Relaxed structures from a DFT study of cyclo[C(CH2CH3)CH2CH2CHCH] adsorbed on Si-terminated NiSi2(111)

They can include metastable forms and reference structures, such as a clean host or a free molecule. Learned potentials proposed many of the starting structures, and made any amorphous part.

A slab (C7H11Ni36Si72), relaxed in rev-vdW-DF2 with the first 54 atoms held:
126
Lattice="11.5344 0 0 -5.7672 9.9891 0 0 0 30" pbc="T T F"
Si 0 2.22 6
Si 3.845 2.22 6
Si 7.69 2.22 6
Si -1.922 5.55 6
Si 1.922 5.55 6
Si 5.767 5.55 6
Si -3.845 8.879 6
Si 0 8.879 6
Si 3.845 8.879 6
Ni 1.922 1.11 6.785
Ni 5.767 1.11 6.785
Ni 9.612 1.11 6.785
Ni 0 4.44 6.785
Ni 3.845 4.44 6.785
Ni 7.69 4.44 6.785
Ni -1.922 7.769 6.785
Ni 1.922 7.769 6.785
Ni 5.767 7.769 6.785
Si 0 0 7.57
Si 3.845 0 7.57
Si 7.69 0 7.57
Si -1.922 3.33 7.57
Si 1.922 3.33 7.57
Si 5.767 3.33 7.57
Si -3.845 6.659 7.57
Si 0 6.659 7.57
Si 3.845 6.659 7.57
Si 1.922 1.11 9.139
Si 5.767 1.11 9.139
Si 9.612 1.11 9.139
Si 0 4.44 9.139
Si 3.845 4.44 9.139
Si 7.69 4.44 9.139
Si -1.922 7.769 9.139
Si 1.922 7.769 9.139
Si 5.767 7.769 9.139
Ni 0 0 9.924
Ni 3.845 0 9.924
Ni 7.69 0 9.924
Ni -1.922 3.33 9.924
Ni 1.922 3.33 9.924
Ni 5.767 3.33 9.924
Ni -3.845 6.659 9.924
Ni 0 6.659 9.924
Ni 3.845 6.659 9.924
Si 0 2.22 10.709
Si 3.845 2.22 10.709
Si 7.69 2.22 10.709
Si -1.922 5.55 10.709
Si 1.922 5.55 10.709
Si 5.767 5.55 10.709
Si -3.845 8.879 10.709
Si 0 8.879 10.709
Si 3.845 8.879 10.709
Si -1.889 3.307 12.264
Si 1.956 3.308 12.273
Si 5.799 3.31 12.274
Si -3.811 6.643 12.274
Si 0.033 6.641 12.273
Si 3.879 6.64 12.277
Si -5.733 9.967 12.273
Si -1.889 9.97 12.278
Si 1.955 9.968 12.274
Ni 0.031 2.197 13.061
Ni 3.879 2.199 13.066
Ni 7.731 2.201 13.056
Ni -1.887 5.52 13.054
Ni 1.955 5.524 13.057
Ni 5.807 5.529 13.061
Ni -3.809 8.86 13.069
Ni 0.035 8.857 13.066
Ni 3.882 8.863 13.061
Si 1.959 1.089 13.845
Si 5.807 1.089 13.835
Si -1.885 7.742 13.834
Si 1.963 7.745 13.847
Si 9.648 1.087 13.861
Si 0.037 4.414 13.85
Si 3.884 4.42 13.85
Si 7.729 4.416 13.852
Si 5.804 7.749 13.856
Si 0.054 2.179 15.44
Si 7.747 2.184 15.434
Si -1.866 5.514 15.429
Si 1.975 5.512 15.437
Si 5.83 5.519 15.444
Si 3.904 8.851 15.447
Si 3.9 2.189 15.467
Si -3.785 8.849 15.473
Si 0.057 8.848 15.468
Ni 1.974 1.083 16.134
Ni 5.831 1.086 16.118
Ni -1.864 7.723 16.115
Ni 1.988 7.73 16.147
Ni 9.664 1.075 16.174
Ni 0.053 4.399 16.158
Ni 3.901 4.418 16.155
Ni 7.751 4.406 16.16
Ni 5.822 7.735 16.163
Si -1.868 3.295 16.866
Si 1.977 3.289 16.888
Si 5.823 3.293 16.872
Si -3.774 6.633 16.893
Si 0.049 6.626 16.87
Si 3.9 6.63 16.873
Si -5.701 9.963 16.903
Si -1.855 9.952 16.949
Si 1.949 9.955 16.9
H 3.887 2.148 18.887
C -1.857 9.901 18.892
H -2.841 9.452 19.123
H -0.645 8.018 19.276
H 6.227 1.921 19.401
C -0.708 9.099 19.411
H 1.818 7.557 19.522
C 4.109 1.302 19.558
C 0.226 9.856 20.025
C 5.572 1.315 20.057
H 2.342 9.96 20.137
H 3.414 1.386 20.408
C 1.785 7.908 20.564
C 1.518 9.409 20.631
H 2.749 7.661 21.031
H 5.667 1.747 21.067
H 1 7.34 21.087
H 1.545 9.753 21.683

A slab (C7H11Ni36Si72), relaxed in rev-vdW-DF2 with the first 54 atoms held:
126
Lattice="11.5344 0 0 -5.7672 9.9891 0 0 0 30" pbc="T T F"
Si 0 2.22 6
Si 3.845 2.22 6
Si 7.69 2.22 6
Si -1.922 5.55 6
Si 1.922 5.55 6
Si 5.767 5.55 6
Si -3.845 8.879 6
Si 0 8.879 6
Si 3.845 8.879 6
Ni 1.922 1.11 6.785
Ni 5.767 1.11 6.785
Ni 9.612 1.11 6.785
Ni 0 4.44 6.785
Ni 3.845 4.44 6.785
Ni 7.69 4.44 6.785
Ni -1.922 7.769 6.785
Ni 1.922 7.769 6.785
Ni 5.767 7.769 6.785
Si 0 0 7.57
Si 3.845 0 7.57
Si 7.69 0 7.57
Si -1.922 3.33 7.57
Si 1.922 3.33 7.57
Si 5.767 3.33 7.57
Si -3.845 6.659 7.57
Si 0 6.659 7.57
Si 3.845 6.659 7.57
Si 1.922 1.11 9.139
Si 5.767 1.11 9.139
Si 9.612 1.11 9.139
Si 0 4.44 9.139
Si 3.845 4.44 9.139
Si 7.69 4.44 9.139
Si -1.922 7.769 9.139
Si 1.922 7.769 9.139
Si 5.767 7.769 9.139
Ni 0 0 9.924
Ni 3.845 0 9.924
Ni 7.69 0 9.924
Ni -1.922 3.33 9.924
Ni 1.922 3.33 9.924
Ni 5.767 3.33 9.924
Ni -3.845 6.659 9.924
Ni 0 6.659 9.924
Ni 3.845 6.659 9.924
Si 0 2.22 10.709
Si 3.845 2.22 10.709
Si 7.69 2.22 10.709
Si -1.922 5.55 10.709
Si 1.922 5.55 10.709
Si 5.767 5.55 10.709
Si -3.845 8.879 10.709
Si 0 8.879 10.709
Si 3.845 8.879 10.709
Si -1.886 3.312 12.283
Si 1.948 3.312 12.285
Si 5.796 3.297 12.274
Si -3.808 6.649 12.276
Si 3.865 6.648 12.276
Si 0.034 6.669 12.28
Si -5.738 9.973 12.285
Si -1.881 9.962 12.275
Si 1.948 9.964 12.272
Ni 3.883 2.179 13.038
Ni 7.718 2.179 13.035
Ni 5.796 5.531 13.04
Ni -1.877 5.555 13.042
Ni 1.944 5.55 13.047
Ni 0.03 2.199 13.062
Ni -3.8 8.858 13.057
Ni 0.041 8.881 13.126
Ni 3.864 8.858 13.055
Si 3.862 4.407 13.778
Si 7.737 4.407 13.751
Si 5.797 7.761 13.803
Si 1.965 1.088 13.865
Si 5.804 1.116 13.946
Si 9.635 1.081 13.867
Si 0.037 4.428 13.854
Si 1.964 7.75 13.921
Si -1.885 7.757 13.9
Si 0.05 2.188 15.45
Si 7.746 2.17 15.449
Si -1.857 5.539 15.444
Si 5.816 5.507 15.404
Si 3.899 2.171 15.451
Si 1.974 5.54 15.463
Si -3.793 8.845 15.469
Si 3.893 8.838 15.475
Si 0.061 8.885 15.528
Ni 3.855 4.372 16.017
Ni 7.791 4.376 15.979
Ni 5.813 7.731 16.061
Ni 1.966 1.068 16.166
Ni 9.673 1.067 16.168
Ni 0.054 4.418 16.153
Ni -1.882 7.749 16.218
Ni 2 7.738 16.244
Ni 5.826 1.154 16.291
Si -1.888 3.306 16.871
Si 1.978 3.301 16.863
Si 7.663 6.54 16.912
Si 0.04 6.625 16.9
Si -5.718 9.912 16.899
Si -1.881 9.982 16.934
Si 1.99 9.977 16.944
Si 4.017 6.495 17.025
Si 5.833 3.672 17.107
C 5.908 4.995 18.651
C 7.152 5.928 18.682
C 4.668 5.937 18.833
H 8.04 5.379 19.042
H 1.796 6.292 19.034
H 3.309 4.274 19.131
H 4.916 8.131 19.104
H -4.28 8.019 19.403
H 5.952 4.35 19.553
C 3.588 5.21 19.649
C 6.757 7.064 19.646
C 5.217 7.186 19.587
C 2.329 6.013 19.956
H 2.558 6.946 20.494
H 4.065 4.898 20.599
H 1.634 5.427 20.576
H 4.798 7.215 20.605
H 7.073 6.794 20.667

A slab (C7H11Ni36Si72), relaxed in rev-vdW-DF2 with the first 54 atoms held:
126
Lattice="11.5344 0 0 -5.7672 9.9891 0 0 0 30" pbc="T T F"
Si 0 2.22 6
Si 3.845 2.22 6
Si 7.69 2.22 6
Si -1.922 5.55 6
Si 1.922 5.55 6
Si 5.767 5.55 6
Si -3.845 8.879 6
Si 0 8.879 6
Si 3.845 8.879 6
Ni 1.922 1.11 6.785
Ni 5.767 1.11 6.785
Ni 9.612 1.11 6.785
Ni 0 4.44 6.785
Ni 3.845 4.44 6.785
Ni 7.69 4.44 6.785
Ni -1.922 7.769 6.785
Ni 1.922 7.769 6.785
Ni 5.767 7.769 6.785
Si 0 0 7.57
Si 3.845 0 7.57
Si 7.69 0 7.57
Si -1.922 3.33 7.57
Si 1.922 3.33 7.57
Si 5.767 3.33 7.57
Si -3.845 6.659 7.57
Si 0 6.659 7.57
Si 3.845 6.659 7.57
Si 1.922 1.11 9.139
Si 5.767 1.11 9.139
Si 9.612 1.11 9.139
Si 0 4.44 9.139
Si 3.845 4.44 9.139
Si 7.69 4.44 9.139
Si -1.922 7.769 9.139
Si 1.922 7.769 9.139
Si 5.767 7.769 9.139
Ni 0 0 9.924
Ni 3.845 0 9.924
Ni 7.69 0 9.924
Ni -1.922 3.33 9.924
Ni 1.922 3.33 9.924
Ni 5.767 3.33 9.924
Ni -3.845 6.659 9.924
Ni 0 6.659 9.924
Ni 3.845 6.659 9.924
Si 0 2.22 10.709
Si 3.845 2.22 10.709
Si 7.69 2.22 10.709
Si -1.922 5.55 10.709
Si 1.922 5.55 10.709
Si 5.767 5.55 10.709
Si -3.845 8.879 10.709
Si 0 8.879 10.709
Si 3.845 8.879 10.709
Si -1.891 3.309 12.274
Si 1.955 3.307 12.274
Si 5.801 3.309 12.278
Si -3.813 6.638 12.274
Si 0.035 6.641 12.264
Si 3.881 6.64 12.275
Si -5.734 9.97 12.276
Si -1.887 9.97 12.273
Si 1.957 9.973 12.273
Ni 0.033 2.201 13.062
Ni 3.881 2.196 13.066
Ni 7.725 2.199 13.069
Ni -1.879 5.533 13.055
Ni 1.954 5.53 13.054
Ni 5.804 5.527 13.068
Ni -3.805 8.857 13.058
Ni 0.04 8.854 13.059
Ni 3.877 8.858 13.06
Si 5.806 1.085 13.843
Si 3.88 4.417 13.833
Si 7.733 4.419 13.835
Si -1.881 7.748 13.85
Si 1.958 1.086 13.851
Si 9.649 1.085 13.856
Si 0.039 4.418 13.852
Si 1.963 7.745 13.857
Si 5.806 7.75 13.851
Si 0.052 2.191 15.445
Si -1.864 5.518 15.431
Si 1.975 5.52 15.432
Si -3.785 8.843 15.439
Si 0.064 8.85 15.436
Si 3.896 8.847 15.446
Si 3.898 2.183 15.466
Si 7.744 2.189 15.472
Si 5.822 5.514 15.471
Ni 5.822 1.071 16.132
Ni 3.884 4.408 16.115
Ni 7.756 4.415 16.119
Ni 1.969 1.07 16.157
Ni 9.672 1.076 16.163
Ni 0.055 4.411 16.163
Ni -1.858 7.736 16.156
Ni 1.982 7.735 16.166
Ni 5.824 7.745 16.156
Si -1.88 3.308 16.892
Si 1.981 3.299 16.878
Si 5.817 3.307 16.946
Si -3.785 6.622 16.878
Si 0.059 6.628 16.865
Si 3.912 6.601 16.893
Si -5.715 9.954 16.876
Si -1.858 9.958 16.88
Si 1.967 9.963 16.902
H 4.124 1.953 18.91
C 5.863 3.354 18.889
H 6.837 2.876 19.106
H 6.56 5.493 19.248
C 5.776 4.75 19.414
H 2.867 3.897 19.517
H 2.586 6.835 19.473
C 4.674 2.633 19.581
C 3.772 3.755 20.14
C 4.636 4.99 20.095
H 5.067 2.01 20.4
C 2.79 6.682 20.544
H 4.93 7.072 20.461
C 4.248 6.265 20.777
H 2.089 5.918 20.912
H 2.566 7.623 21.065
H 3.407 3.538 21.159
H 4.402 6.136 21.865

A slab (C7H11Ni36Si72), relaxed in rev-vdW-DF2 with the first 54 atoms held:
126
Lattice="11.5344 0 0 -5.7672 9.9891 0 0 0 30" pbc="T T F"
Si 0 2.22 6
Si 3.845 2.22 6
Si 7.69 2.22 6
Si -1.922 5.55 6
Si 1.922 5.55 6
Si 5.767 5.55 6
Si -3.845 8.879 6
Si 0 8.879 6
Si 3.845 8.879 6
Ni 1.922 1.11 6.785
Ni 5.767 1.11 6.785
Ni 9.612 1.11 6.785
Ni 0 4.44 6.785
Ni 3.845 4.44 6.785
Ni 7.69 4.44 6.785
Ni -1.922 7.769 6.785
Ni 1.922 7.769 6.785
Ni 5.767 7.769 6.785
Si 0 0 7.57
Si 3.845 0 7.57
Si 7.69 0 7.57
Si -1.922 3.33 7.57
Si 1.922 3.33 7.57
Si 5.767 3.33 7.57
Si -3.845 6.659 7.57
Si 0 6.659 7.57
Si 3.845 6.659 7.57
Si 1.922 1.11 9.139
Si 5.767 1.11 9.139
Si 9.612 1.11 9.139
Si 0 4.44 9.139
Si 3.845 4.44 9.139
Si 7.69 4.44 9.139
Si -1.922 7.769 9.139
Si 1.922 7.769 9.139
Si 5.767 7.769 9.139
Ni 0 0 9.924
Ni 3.845 0 9.924
Ni 7.69 0 9.924
Ni -1.922 3.33 9.924
Ni 1.922 3.33 9.924
Ni 5.767 3.33 9.924
Ni -3.845 6.659 9.924
Ni 0 6.659 9.924
Ni 3.845 6.659 9.924
Si 0 2.22 10.709
Si 3.845 2.22 10.709
Si 7.69 2.22 10.709
Si -1.922 5.55 10.709
Si 1.922 5.55 10.709
Si 5.767 5.55 10.709
Si -3.845 8.879 10.709
Si 0 8.879 10.709
Si 3.845 8.879 10.709
Si -1.889 3.309 12.264
Si 1.956 3.311 12.273
Si 5.798 3.312 12.274
Si -3.811 6.643 12.274
Si 0.033 6.643 12.274
Si 3.879 6.641 12.276
Si -5.732 9.967 12.273
Si -1.89 9.971 12.279
Si 1.954 9.969 12.274
Ni 0.031 2.199 13.058
Ni 3.878 2.202 13.065
Ni 7.73 2.204 13.055
Ni -1.887 5.522 13.055
Ni 1.954 5.528 13.059
Ni 5.807 5.531 13.063
Ni -3.808 8.86 13.07
Ni 0.034 8.86 13.068
Ni 3.881 8.862 13.06
Si 1.959 1.089 13.842
Si 5.807 1.092 13.833
Si 0.036 4.415 13.848
Si -1.885 7.743 13.837
Si 9.647 1.088 13.856
Si 3.883 4.422 13.852
Si 7.728 4.418 13.854
Si 1.962 7.748 13.85
Si 5.804 7.75 13.857
Si 0.053 2.183 15.435
Si 7.748 2.191 15.432
Si -1.867 5.519 15.431
Si 1.973 5.519 15.439
Si 5.828 5.521 15.446
Si 3.905 8.852 15.445
Si 3.899 2.194 15.466
Si -3.785 8.85 15.475
Si 0.054 8.853 15.47
Ni 1.971 1.085 16.13
Ni 5.832 1.094 16.116
Ni -1.863 7.727 16.122
Ni 9.665 1.077 16.166
Ni 0.051 4.404 16.155
Ni 3.899 4.421 16.158
Ni 7.749 4.409 16.163
Ni 1.985 7.736 16.154
Ni 5.821 7.736 16.165
Si -1.867 3.297 16.864
Si 1.972 3.293 16.877
Si 5.82 3.295 16.88
Si -3.775 6.636 16.893
Si 0.048 6.629 16.88
Si 3.898 6.634 16.876
Si -5.702 9.966 16.902
Si -1.857 9.963 16.948
Si 1.951 9.963 16.89
H 3.36 2.06 18.949
C -1.849 9.887 18.893
H -2.692 9.2 19.101
H -0.196 8.355 19.229
H 8.422 1.402 19.395
C -0.543 9.376 19.409
H 5.667 2.378 19.516
C 3.762 1.27 19.604
C 5.922 0.317 20.093
C 5.164 1.618 20.148
H 3.045 1.158 20.432
H 1.927 9.168 20.435
C 8.239 1.286 20.474
C 7.256 0.14 20.75
H 7.856 2.245 20.853
H 9.207 1.093 20.959
H 5.133 2.045 21.166
H 7.101 0.07 21.843

A slab (C7H11Ni36Si72), relaxed in rev-vdW-DF2 with the first 54 atoms held:
126
Lattice="11.5344 0 0 -5.7672 9.9891 0 0 0 30" pbc="T T F"
Si 0 2.22 6
Si 3.845 2.22 6
Si 7.69 2.22 6
Si -1.922 5.55 6
Si 1.922 5.55 6
Si 5.767 5.55 6
Si -3.845 8.879 6
Si 0 8.879 6
Si 3.845 8.879 6
Ni 1.922 1.11 6.785
Ni 5.767 1.11 6.785
Ni 9.612 1.11 6.785
Ni 0 4.44 6.785
Ni 3.845 4.44 6.785
Ni 7.69 4.44 6.785
Ni -1.922 7.769 6.785
Ni 1.922 7.769 6.785
Ni 5.767 7.769 6.785
Si 0 0 7.57
Si 3.845 0 7.57
Si 7.69 0 7.57
Si -1.922 3.33 7.57
Si 1.922 3.33 7.57
Si 5.767 3.33 7.57
Si -3.845 6.659 7.57
Si 0 6.659 7.57
Si 3.845 6.659 7.57
Si 1.922 1.11 9.139
Si 5.767 1.11 9.139
Si 9.612 1.11 9.139
Si 0 4.44 9.139
Si 3.845 4.44 9.139
Si 7.69 4.44 9.139
Si -1.922 7.769 9.139
Si 1.922 7.769 9.139
Si 5.767 7.769 9.139
Ni 0 0 9.924
Ni 3.845 0 9.924
Ni 7.69 0 9.924
Ni -1.922 3.33 9.924
Ni 1.922 3.33 9.924
Ni 5.767 3.33 9.924
Ni -3.845 6.659 9.924
Ni 0 6.659 9.924
Ni 3.845 6.659 9.924
Si 0 2.22 10.709
Si 3.845 2.22 10.709
Si 7.69 2.22 10.709
Si -1.922 5.55 10.709
Si 1.922 5.55 10.709
Si 5.767 5.55 10.709
Si -3.845 8.879 10.709
Si 0 8.879 10.709
Si 3.845 8.879 10.709
Si -1.869 3.304 12.276
Si 1.954 3.306 12.282
Si 5.779 3.3 12.266
Si 0.045 6.647 12.284
Si 3.855 6.642 12.266
Si -3.806 6.663 12.273
Si -5.733 9.972 12.281
Si -1.893 9.973 12.281
Si 1.941 9.955 12.269
Ni 7.718 2.164 13.041
Ni 5.767 5.548 13.033
Ni 3.864 8.856 13.045
Ni 0.039 2.197 13.068
Ni 3.881 2.201 13.069
Ni -1.86 5.545 13.065
Ni 1.961 5.519 13.088
Ni -3.808 8.864 13.072
Ni 0.027 8.864 13.087
Si 7.711 4.416 13.561
Si 9.656 1.078 13.836
Si 5.793 7.765 13.826
Si 1.966 1.094 13.878
Si 5.796 1.091 13.889
Si 0.049 4.406 13.884
Si 3.885 4.409 13.89
Si 1.953 7.744 13.864
Si -1.888 7.76 13.89
Si 7.757 2.193 15.429
Si 5.836 5.526 15.418
Si 3.897 8.85 15.422
Si 0.068 2.181 15.481
Si 3.901 2.186 15.476
Si 2.01 5.491 15.481
Si -1.79 5.553 15.483
Si -3.786 8.862 15.482
Si 0.046 8.876 15.474
Ni 7.82 4.449 15.724
Ni 9.668 1.071 16.13
Ni 5.814 7.753 16.114
Ni 1.986 1.081 16.186
Ni 5.842 1.131 16.214
Ni 0.08 4.387 16.205
Ni 3.971 4.389 16.218
Ni 1.977 7.73 16.168
Ni -1.871 7.758 16.215
Si 2.014 3.299 16.938
Si 9.543 3.325 16.902
Si 7.705 6.521 16.874
Si 0.062 6.631 16.911
Si 3.921 6.633 16.886
Si -5.725 9.953 16.899
Si -1.851 9.984 16.937
Si 1.988 9.959 16.868
Si 6.072 3.428 16.958
C 7.153 4.105 18.487
C 7.246 5.661 18.582
C 8.655 3.615 18.661
H -1.426 5.288 18.661
H 6.272 6.105 18.849
H 8.212 1.514 18.989
C -2.16 4.824 19.345
H 6.608 3.784 19.398
H 9.818 1.997 19.506
C 8.762 2.324 19.5
C -3.241 5.855 19.686
H -2.841 6.881 19.733
H -1.58 4.501 20.222
H 7.833 5.63 20.664
C 8.262 2.42 20.944
H 7.182 2.621 20.999
H 8.441 1.466 21.463
H 8.78 3.207 21.513
